Relaxed point defects in Sr2AsClO4 (Pbcm)

Each is one defect in a periodic cell, named by the atoms that it adds and removes. Nearby atoms may have rearranged, and its site needn't be the most stable one. Unless it was free, the lattice is the bulk crystal's, which may come from another functional.

As in place of one Cl atom (As9Cl7O32Sr16, charge -4), loosely relaxed in r2SCAN:
64
Lattice="6.5701 -7.4843 0 -6.5701 -7.4843 0 0 0 -11.4947" pbc="T T T"
As -0.821 -1.84 -11.462
Sr 2.49 -9.315 -11.427
Sr 4.102 -5.555 -11.442
O 1.832 -11.699 -11.287
O -1.744 -7.992 -11.289
Sr -2.52 -5.581 -11.339
Sr -4.056 -9.13 -11.226
O 4.724 -7.995 -11.218
O 1.856 -4.245 -11.185
O -0.26 -13.141 -10.266
O 0.229 -9.451 -10.171
O -0.178 -5.701 -10.141
O 0.182 -1.991 -10.095
As -3.856 -6.695 -8.665
Cl 2.954 -6.358 -8.71
Sr 0.875 -11.507 -8.56
Cl -2.927 -10.33 -8.633
Cl 3.428 -9.921 -8.622
Sr -0.956 -7.683 -8.61
Sr 0.925 -3.967 -8.594
Sr 6.071 -7.435 -8.494
O -0.643 -12.784 -7.314
O 0.211 -9.49 -7.096
O -0.181 -5.715 -7.121
O 0.147 -2.068 -7.112
O 1.728 -11.929 -6.104
O 4.648 -8.057 -6.11
O 1.843 -4.278 -6.07
O -1.718 -7.976 -6.049
As 0.765 -13.458 -5.948
Sr -4.081 -9.021 -5.933
Sr 4.136 -5.528 -5.85
Sr 2.432 -9.498 -5.782
Sr -2.61 -5.593 -5.839
As 0.828 -5.603 -5.751
As -0.869 -1.852 -5.761
As -0.803 -9.358 -5.733
O -1.924 -10.568 -5.353
O 1.801 -6.961 -5.431
O -1.87 -3.182 -5.394
O -4.343 -6.89 -4.893
O -0.249 -13.05 -4.473
O 0.232 -9.257 -4.37
O -0.154 -5.44 -4.364
O 0.145 -1.686 -4.403
Sr -0.873 -11.111 -2.992
Cl 3.345 -8.895 -2.866
Sr 0.88 -7.271 -2.897
Sr -5.609 -7.19 -2.948
Cl 3.199 -5.247 -2.85
Sr -0.844 -3.489 -2.874
Cl -3.256 -9.093 -2.727
Cl -3.253 -4.993 -2.725
O -0.21 -12.894 -1.428
O 0.242 -9.268 -1.42
O -0.158 -5.426 -1.381
O 0.193 -1.723 -1.328
O -4.743 -6.855 -0.507
O -1.83 -10.659 -0.294
O 1.833 -6.905 -0.344
O -1.844 -3.166 -0.256
As 0.827 -13.034 -0.075
As -0.777 -9.36 -0.052
As 0.838 -5.566 -0.009

As in place of one Cl atom (As9Cl7O32Sr16, charge +3, atomic moments summing to 0.6 μB), loosely relaxed in r2SCAN:
64
Lattice="6.5701 -7.4843 0 -6.5701 -7.4843 0 0 0 -11.4947" pbc="T T T"
As -0.867 -9.323 -11.492
As 0.826 -13.138 -11.418
O 4.622 -8.069 -11.288
O 1.808 -4.287 -11.165
O -1.883 -8.024 -11.084
O 1.887 -11.878 -10.985
O 0.183 -9.503 -10.155
O -0.226 -5.755 -10.157
O -0.25 -13.316 -10.104
O 0.041 -2.007 -10.112
Sr 5.109 -7.757 -8.86
Sr 0.717 -11.403 -8.677
Cl 3.282 -9.982 -8.671
Sr 0.825 -3.956 -8.672
Sr -0.723 -7.708 -8.644
Cl 3.267 -5.699 -8.589
Cl -3.348 -9.612 -8.539
As -5.127 -7.698 -7.894
O 0.281 -13.758 -7.197
O 0.22 -9.519 -7.124
O -0.2 -5.747 -7.125
O 0.437 -1.616 -7.149
O 1.935 -11.879 -6.215
O 4.72 -7.966 -6.203
O -1.815 -8.051 -6.06
O 1.797 -4.225 -6.075
Sr 2.489 -9.378 -5.777
As 0.839 -5.593 -5.775
As -0.769 -1.693 -5.767
As 1.026 -13.192 -5.682
As -0.773 -9.354 -5.747
Sr 4.055 -5.599 -5.656
O -1.603 -3.143 -5.709
Sr -2.326 -5.642 -5.583
O 1.877 -6.908 -5.502
O -1.762 -10.703 -5.428
Sr -3.947 -9.488 -5.374
O -4.507 -6.96 -5.221
O -0.162 -12.992 -4.51
O 0.261 -9.221 -4.404
O -0.144 -5.471 -4.383
O 0.212 -1.582 -4.405
Cl 3.502 -8.795 -3.01
Sr -0.818 -10.98 -2.851
Sr 0.945 -7.263 -2.888
Cl 3.137 -4.955 -2.918
Cl -3.475 -4.911 -2.916
Sr -0.81 -3.5 -2.876
Sr -5.648 -7.228 -2.761
Cl -3.039 -8.69 -2.746
O 0.142 -9.167 -1.364
O -0.17 -5.482 -1.401
O 0.196 -1.726 -1.362
O -0.126 -12.909 -1.323
O -1.867 -3.221 -0.42
O -1.868 -10.657 -0.301
O -4.719 -6.966 -0.263
O 1.854 -6.932 -0.313
Sr -2.45 -5.661 -0.208
Sr 2.428 -9.432 -0.128
Sr 4.073 -5.585 -0.113
As -0.882 -1.892 -0.051
Sr -4.127 -9.397 -0.024
As 0.816 -5.622 -0.015

As in place of one Cl atom (As9Cl7O32Sr16, charge +1, atomic moments summing to 0.5 μB), relaxed in r2SCAN:
64
Lattice="6.5701 -7.4843 0 -6.5701 -7.4843 0 0 0 -11.4947" pbc="T T T"
Sr 2.504 -9.304 -11.473
Sr 4.095 -5.611 -11.489
Sr -2.372 -5.537 -11.493
As -0.79 -1.829 -11.493
As 0.822 -12.994 -11.331
O -1.865 -8.025 -11.273
O 1.889 -4.301 -11.17
O 1.893 -11.716 -11.11
O 4.772 -7.996 -11.137
O -4.637 -6.872 -11.043
O 0.177 -9.426 -10.164
O -0.336 -13.009 -10.101
O -0.177 -5.737 -10.147
O 0.218 -2.039 -10.142
As -4.173 -6.883 -9.099
Sr -0.886 -7.666 -8.658
Sr 0.747 -11.287 -8.571
Cl 3.407 -9.969 -8.631
Cl -3.062 -9.948 -8.64
Sr 5.722 -7.677 -8.607
Cl 3.146 -6.154 -8.627
Sr 0.917 -3.956 -8.621
O -0.26 -13.15 -7.109
O 0.153 -9.406 -7.102
O -0.228 -5.739 -7.105
O 0.159 -2.053 -7.123
O 1.889 -11.777 -6.167
O -1.927 -7.999 -6.101
O 4.718 -8.035 -6.081
O 1.844 -4.294 -6.093
As 0.831 -13.058 -5.809
Sr -4.132 -9.382 -5.776
Sr 2.454 -9.32 -5.779
As 0.816 -5.6 -5.758
Sr 4.089 -5.597 -5.772
As -0.858 -1.89 -5.77
As -0.881 -9.292 -5.749
Sr -2.454 -5.6 -5.65
O -4.73 -6.922 -5.56
O -1.859 -10.644 -5.438
O 1.837 -6.916 -5.437
O -1.885 -3.192 -5.415
O -0.117 -12.91 -4.399
O 0.136 -9.144 -4.392
O -0.177 -5.442 -4.378
O 0.17 -1.739 -4.414
Sr -5.713 -7.298 -3.015
Sr -0.838 -10.996 -2.904
Cl 3.345 -8.955 -2.89
Cl -3.261 -8.926 -2.895
Sr 0.936 -7.243 -2.886
Cl 3.323 -5.222 -2.871
Sr -0.888 -3.485 -2.869
Cl -3.356 -5.268 -2.797
O 0.229 -9.201 -1.398
O -0.146 -5.43 -1.371
O 0.051 -13.113 -1.325
O 0.244 -1.622 -1.346
O -1.782 -10.689 -0.383
O -1.81 -3.133 -0.376
O 1.862 -6.928 -0.327
As -0.812 -9.327 -0.057
Sr -4.065 -9.438 -0.046
As 0.857 -5.604 -0.007

As in place of one Cl atom (As9Cl7O32Sr16, charge -1, atomic moments summing to 0.4 μB), loosely relaxed in r2SCAN:
64
Lattice="6.5701 -7.4843 0 -6.5701 -7.4843 0 0 0 -11.4947" pbc="T T T"
Sr 2.474 -9.345 -11.471
As -0.832 -1.88 -11.492
Sr -4.099 -9.275 -11.434
Sr -2.499 -5.623 -11.435
O 1.836 -11.745 -11.243
O -1.823 -8.018 -11.234
O 4.738 -8.031 -11.179
O 1.869 -4.275 -11.191
O -0.259 -13.15 -10.208
O 0.181 -9.49 -10.147
O -0.156 -5.739 -10.134
O 0.195 -2.029 -10.137
Sr 0.854 -11.452 -8.627
Cl -3.104 -9.954 -8.627
Cl 3.374 -9.875 -8.626
Sr -0.912 -7.666 -8.625
Sr 5.923 -7.605 -8.625
As -3.72 -6.452 -8.625
Cl 3.252 -6.109 -8.627
Sr 0.923 -3.964 -8.626
O 0.184 -9.491 -7.106
O -0.156 -5.738 -7.12
O 0.196 -2.029 -7.115
O -0.258 -13.15 -7.042
O 4.737 -8.031 -6.077
O 1.871 -4.275 -6.065
O 1.839 -11.746 -6.009
O -1.819 -8.018 -6.02
Sr -4.097 -9.274 -5.819
Sr 2.475 -9.345 -5.781
Sr -2.498 -5.624 -5.813
As 0.848 -5.595 -5.75
Sr 4.107 -5.598 -5.751
As -0.833 -1.88 -5.761
As 0.813 -13.063 -5.713
As -0.82 -9.353 -5.734
O -1.859 -3.196 -5.457
O -1.864 -10.654 -5.424
O 1.859 -6.926 -5.438
O -4.786 -6.911 -5.3
O -0.214 -12.906 -4.355
O 0.205 -9.224 -4.375
O -0.162 -5.457 -4.387
O 0.172 -1.746 -4.391
Sr -0.923 -10.995 -2.878
Cl -3.275 -8.964 -2.879
Cl 3.352 -8.937 -2.879
Sr -5.722 -7.255 -2.878
Sr 0.895 -7.267 -2.879
Cl -3.307 -5.213 -2.877
Cl 3.214 -5.216 -2.879
Sr -0.9 -3.536 -2.879
O -0.215 -12.907 -1.401
O 0.203 -9.221 -1.382
O -0.164 -5.458 -1.373
O 0.173 -1.748 -1.368
O -4.787 -6.911 -0.453
O -1.865 -10.654 -0.336
O 1.858 -6.925 -0.322
O -1.859 -3.197 -0.302
As 0.812 -13.064 -0.043
As -0.822 -9.352 -0.024
As 0.846 -5.595 -0.01
Sr 4.107 -5.598 -0.007

As in place of one Cl atom (As9Cl7O32Sr16, charge -3, atomic moments summing to 0.7 μB), relaxed in r2SCAN:
64
Lattice="6.5701 -7.4843 0 -6.5701 -7.4843 0 0 0 -11.4947" pbc="T T T"
Sr 4.084 -5.559 -11.465
As -0.833 -1.852 -11.472
Sr 2.469 -9.311 -11.437
O 1.821 -11.708 -11.262
Sr -4.093 -9.2 -11.303
Sr -2.537 -5.576 -11.333
O -1.819 -7.997 -11.227
O 4.726 -8 -11.207
O 1.835 -4.26 -11.182
O -0.284 -13.125 -10.261
O 0.194 -9.443 -10.162
O -0.195 -5.721 -10.126
O 0.175 -2.013 -10.108
Cl 3.027 -6.329 -8.688
Sr 0.87 -11.472 -8.589
Cl -2.901 -10.312 -8.64
Cl 3.433 -9.929 -8.641
Sr -0.991 -7.689 -8.584
Sr 5.993 -7.495 -8.562
Sr 0.936 -3.972 -8.601
As -3.947 -6.714 -8.536
O -0.534 -12.869 -7.248
O 0.206 -9.47 -7.102
O -0.175 -5.717 -7.117
O 0.171 -2.057 -7.121
O 1.785 -11.836 -6.079
O 4.698 -8.045 -6.121
O 1.865 -4.272 -6.082
As 0.858 -13.348 -5.969
O -1.731 -7.977 -6.012
Sr -4.063 -9.089 -5.938
Sr 2.457 -9.44 -5.798
Sr -2.55 -5.579 -5.796
As 0.848 -5.593 -5.756
Sr 4.152 -5.549 -5.82
As -0.843 -1.859 -5.767
As -0.789 -9.35 -5.725
O -1.889 -10.587 -5.366
O 1.827 -6.945 -5.436
O -1.858 -3.175 -5.402
O -4.439 -6.873 -4.989
O -0.195 -13.058 -4.523
O 0.249 -9.247 -4.369
O -0.14 -5.429 -4.373
O 0.169 -1.693 -4.41
Sr -0.858 -11.088 -2.984
Cl 3.335 -8.919 -2.867
Sr 0.886 -7.261 -2.896
Sr -5.631 -7.201 -2.944
Cl 3.227 -5.244 -2.867
Sr -0.858 -3.495 -2.873
Cl -3.259 -9.051 -2.782
Cl -3.245 -5.083 -2.737
O -0.2 -12.897 -1.439
O 0.192 -9.22 -1.403
O -0.187 -5.443 -1.366
O 0.186 -1.728 -1.336
O -4.759 -6.867 -0.445
O -1.856 -10.65 -0.312
O 1.826 -6.908 -0.336
O -1.861 -3.172 -0.273
As 0.808 -13.035 -0.066
As -0.821 -9.34 -0.034
As 0.814 -5.583 0

As in place of one Sr atom (As9Cl8O32Sr15, charge +1), loosely relaxed in r2SCAN:
64
Lattice="6.5701 -7.4843 0 -6.5701 -7.4843 0 0 0 -11.4947" pbc="T T T"
As 0.884 -13.094 -11.493
Sr -4.147 -9.27 -11.489
Sr 4.203 -5.639 -11.479
As -0.805 -1.924 -11.477
As -1.904 -5.965 -11.383
O -1.83 -7.815 -11.329
O 4.712 -8.103 -11.195
O 1.78 -4.295 -11.195
O 1.697 -11.669 -11.133
O -0.326 -5.838 -10.266
O -0.148 -13.317 -10.137
O 0.149 -9.295 -10.117
O 0.205 -2.012 -10.103
Cl -3.055 -5.91 -8.916
Sr 0.895 -11.457 -8.665
Cl 3.183 -5.979 -8.657
Cl -3.244 -9.66 -8.631
Cl 3.296 -9.719 -8.612
Sr 5.65 -7.721 -8.615
Sr 0.883 -3.891 -8.565
Sr -0.854 -7.733 -8.434
O -0.164 -13.265 -7.14
O 0.163 -9.58 -7.086
O -0.153 -5.732 -7.1
O 0.18 -2.014 -7.079
O 1.923 -11.831 -6.175
O 4.701 -8.049 -6.054
O 1.894 -4.293 -6.074
O -1.815 -8.062 -6.031
As 0.878 -13.12 -5.798
Sr 2.478 -9.405 -5.766
Sr -4.109 -9.37 -5.695
As -0.835 -9.416 -5.713
Sr -2.436 -5.621 -5.714
As 0.872 -5.602 -5.739
Sr 4.138 -5.64 -5.744
As -0.837 -1.869 -5.716
O -4.673 -6.959 -5.499
O -1.874 -10.71 -5.383
O 1.863 -6.951 -5.449
O -1.841 -3.204 -5.404
O -0.106 -12.943 -4.416
O 0.207 -9.28 -4.372
O -0.123 -5.459 -4.362
O 0.168 -1.715 -4.351
Sr 0.93 -7.331 -2.97
Sr -0.878 -11.054 -2.872
Cl -3.219 -9.008 -2.852
Cl 3.334 -8.984 -2.882
Sr -5.625 -7.25 -2.859
Cl -3.248 -5.306 -2.88
Sr -0.949 -3.529 -2.854
Cl 3.203 -5.231 -2.825
O 0.188 -9.172 -1.387
O -0.177 -12.952 -1.345
O -0.332 -5.688 -1.26
O 0.206 -1.758 -1.347
O 1.901 -6.975 -0.304
O -4.669 -6.908 -0.35
O -1.749 -3.308 -0.269
O -1.895 -10.515 -0.226
Sr 2.553 -9.466 -0.026
As -0.789 -9.265 -0.021
As 0.902 -5.67 -0.034

One Cl vacancy (As16Cl15O64Sr32, charge +1), relaxed in r2SCAN:
127
Lattice="0 7.4843 -11.4947 0 7.4843 11.4947 13.1402 7.4843 0" pbc="T T T"
Sr 7.461 11.031 -8.62
Cl 9.9 12.689 -8.621
Sr 12.201 14.703 -8.621
O 0.16 5.452 -7.102
O 6.354 9.221 -7.102
O 6.734 12.943 -7.104
O 12.986 16.649 -7.141
O 1.921 10.612 -6.203
O 4.722 6.953 -6.1
O 8.417 10.678 -6.083
O 11.271 14.412 -6.063
As 0.873 9.33 -5.793
As 7.403 9.362 -5.753
Sr 2.447 5.582 -5.712
As 5.72 13.091 -5.742
Sr 9.021 13.098 -5.741
As 12.288 13.091 -5.741
Sr 10.69 16.831 -5.741
Sr 4.142 9.338 -5.582
O 1.904 8.019 -5.471
O 4.71 11.766 -5.404
O 11.272 11.772 -5.414
O 8.436 15.519 -5.422
O 0.163 5.768 -4.379
O 6.41 9.511 -4.372
O 6.735 13.255 -4.381
O 13.031 17.007 -4.417
Cl 3.343 6.05 -2.87
Sr 0.891 7.703 -2.866
Sr 7.482 7.706 -2.868
Cl 9.823 9.749 -2.875
Sr 12.257 11.44 -2.873
Sr 5.696 11.468 -2.851
Cl 3.343 13.534 -2.877
Cl 9.906 13.494 -2.867
Sr 7.482 15.191 -2.877
Cl 9.822 17.233 -2.871
Sr 12.256 18.923 -2.873
Cl 3.214 9.807 -2.847
O 0.18 5.758 -1.364
O 6.732 5.77 -1.363
O 6.404 9.509 -1.361
O 0.165 13.253 -1.37
O 6.732 13.264 -1.351
O 6.411 16.999 -1.374
O 12.979 16.988 -1.359
O 13.033 9.523 -1.33
O 4.707 4.28 -0.342
O 1.864 8.025 -0.313
O 8.438 8.037 -0.324
O 4.709 11.784 -0.3
O 11.29 11.777 -0.314
O 1.903 15.501 -0.276
O 8.411 15.52 -0.291
O 11.274 19.259 -0.333
Sr 4.143 16.82 -0.166
As 0.875 1.844 0.046
Sr 2.46 5.597 0.017
As 5.717 5.603 -0.003
Sr 9.022 5.616 -0.005
As 0.849 9.349 0.007
Sr 4.122 9.34 0.004
Sr 10.693 9.35 -0.005
As 7.42 9.356 0.001
Sr 2.446 13.063 -0.036
As 5.726 13.104 0.014
Sr 9.031 13.091 -0.003
As 12.293 13.112 -0.011
Sr 10.68 16.847 0.006
As 7.404 16.85 0.007
As 12.29 20.579 -0.009
O 4.691 6.913 0.338
O 11.273 6.93 0.314
O 1.872 10.665 0.334
O 8.438 10.675 0.322
O 11.272 14.427 0.308
O 8.418 18.166 0.337
O 4.72 14.434 0.351
O 1.922 3.126 0.457
O 0.165 5.487 1.356
O 6.732 5.457 1.359
O 6.408 9.198 1.364
O 12.985 9.165 1.393
O 0.162 12.938 1.354
O 6.751 12.94 1.369
O 6.355 16.708 1.355
O 12.97 16.694 1.367
Sr 0.729 3.593 2.873
Cl 3.375 4.981 2.875
Sr 5.679 7.253 2.874
Cl 3.25 8.953 2.874
Cl 9.82 8.965 2.874
Sr 0.907 11.018 2.873
Sr 7.495 10.983 2.874
Cl 9.92 12.692 2.874
Cl 3.228 12.989 2.873
Sr 5.824 14.72 2.873
Sr 12.222 14.777 2.875
Cl 9.765 16.419 2.874
O 0.163 5.484 4.391
O 6.405 9.197 4.383
O 6.753 12.943 4.377
O 12.972 16.696 4.381
O 4.693 6.915 5.411
O 1.875 10.668 5.412
O 8.435 10.672 5.426
O 11.27 14.423 5.44
Sr 2.461 5.598 5.731
Sr 4.122 9.342 5.742
As 0.852 9.352 5.74
As 7.416 9.352 5.747
As 5.729 13.108 5.733
Sr 10.68 16.844 5.742
Sr 9.031 13.088 5.751
As 12.29 13.107 5.758
O 4.711 11.788 6.046
O 8.411 15.517 6.04
O 1.866 8.028 6.06
O 11.287 11.773 6.062
O 0.178 5.756 7.11
O 6.402 9.507 7.109
O 6.734 13.266 7.098
O 12.982 16.991 7.106
Sr 0.891 7.703 8.612
Cl 3.214 9.808 8.594
Sr 5.695 11.469 8.597
Cl 9.906 13.493 8.615
